Relaxed structures: R-3m LaSb5O12(10-14) on F-43m InP(110)

1 cell of LaSb5O12(10-14) on 3 of InP(110), with [1-210] along [1-1-2]; the film is strained by +1.6% and −1.0% in the plane and −0.1% along its normal. The learned potential PET-MAD placed the film on the substrate, for up to three pairs of terminations. DFT then relaxed up to 6 Å on each side of the interface, with the rest of the substrate held and the rest of the film rigid, and the same atoms of each slab alone.

The strained slab of R-3m LaSb5O12(10-14) alone (6 La, 72 O and 30 Sb atoms), relaxed in r2SCAN+rVV10:
108
Lattice="4.162 5.886 0 -8.3241 5.886 0 0 0 34.56" pbc="T T F"
O 3.37 5.37 6.707
Sb -2.014 2.704 7.102
O -3.695 3.676 7.118
O -5.507 5.98 7.168
Sb -7.435 5.584 7.531
O -2.48 9.707 7.851
O 0.89 1.544 8.349
O -0.994 3.853 8.311
Sb -4.857 4.545 8.405
O 1.596 7.277 8.478
La 1.788 4.786 8.554
O -4.249 11.147 9.286
O -0.529 6.145 9.37
O -3.306 5.27 9.475
O -0.697 8.945 9.733
O -5.807 5.61 9.935
Sb -1.532 4.616 10.061
Sb -7.45 6.741 10.246
Sb 0.571 7.513 10.204
Sb -3.851 8.379 10.491
O -5.641 9.306 10.509
O 0.202 3.886 10.683
O 1.836 6.049 10.753
O -2.404 3.029 10.867
La -4.519 4.505 11.846
O -2.036 5.426 11.823
O -2.955 9.492 11.837
Sb 1.649 4.436 11.895
O -4.521 7.152 11.906
O -0.309 7.671 11.967
O -6.658 5.922 12.843
O 1.551 2.856 13.059
O 3.132 5.08 13.057
O 0.515 5.279 13.259
Sb -1.113 6.419 13.275
Sb -5.5 7.311 13.603
Sb -3.421 10.255 13.601
Sb -1.565 2.316 13.928
O -3.193 3.458 13.945
O -4.225 5.883 14.146
O -1.649 9.545 14.146
O -4.349 8.705 14.366
O -0.614 3.392 15.295
Sb -4.348 4.288 15.318
La 1.897 4.287 15.318
O 1.895 6.96 15.295
O -6.428 7.502 15.341
O -3.921 11.075 15.339
O -0.188 5.762 16.277
O -2.885 4.919 16.49
O -0.303 8.582 16.493
O -5.501 5.118 16.693
Sb -7.129 6.258 16.708
Sb -1.114 4.209 17.034
Sb 0.97 7.151 17.036
Sb -3.419 8.042 17.361
O -5.047 9.184 17.378
O 0.659 3.498 17.579
O 2.245 5.723 17.579
O -2.041 2.658 17.799
O -4.121 6.799 18.729
O -2.469 9.117 18.728
La -4.119 4.126 18.751
Sb 2.122 4.128 18.751
O -1.614 5.029 18.772
O 0.042 7.342 18.775
O -6.204 5.601 19.71
O -6.32 8.421 19.926
O -4.739 10.645 19.923
O 0.969 4.958 20.126
Sb -0.659 6.098 20.141
Sb -5.046 6.99 20.469
Sb -2.968 9.934 20.468
Sb -1.111 1.996 20.794
O -2.739 3.137 20.811
O -3.771 5.562 21.012
O -1.195 9.224 21.013
O -3.896 8.384 21.232
O 2.286 6.657 22.15
O -0.165 3.047 22.202
Sb -3.899 3.968 22.16
La 2.37 3.962 22.231
O -5.97 7.192 22.218
O -3.489 10.785 22.19
O 0.211 5.444 23.185
O -2.45 4.594 23.358
O 0.119 8.293 23.355
O -5.119 4.76 23.538
Sb -6.72 5.963 23.561
Sb -0.66 3.859 23.943
Sb 1.375 6.861 23.907
O -4.59 8.918 24.339
O 2.631 5.426 24.404
O 1.113 3.183 24.537
Sb -3.014 7.683 24.535
O -1.653 2.361 24.694
La -3.755 4.028 25.431
O -3.716 6.257 25.648
O 0.397 7.112 25.639
Sb 2.569 3.932 25.713
O -1.236 4.679 25.681
O -2.073 8.801 26.035
O -4.2 10.67 26.571
O -5.548 8.158 26.829
O 1.341 4.738 27.005
Sb -0.256 5.817 26.952
Sb -3.066 9.524 27.619
O -4.562 8.23 27.886
